Relaxed crystal structures

Rb2KCoF6 (Immm), relaxed in r2SCAN+U:
{"group": "Immm", "cell": {"a": 6.19, "b": 6.25, "c": 8.871}, "sites": [["Rb", "4i", 0, 0, 0.2499], ["K", "2b", 0, 0.5, 0.5], ["Co", "2d", 0.5, 0, 0.5], ["F", "4j", 0.5, 0, 0.2811], ["F", "8n", 0.2143, 0.2812, 0]]}

Rb2KCoF6 (Fm-3m), no spin, relaxed in r2SCAN+U:
{"group": "Fm-3m", "cell": {"a": 8.673}, "sites": [["Rb", "8c", 0.25, 0.25, 0.25], ["K", "4a", 0, 0, 0], ["Co", "4b", 0.5, 0.5, 0.5], ["F", "24e", 0.2872, 0, 0]]}
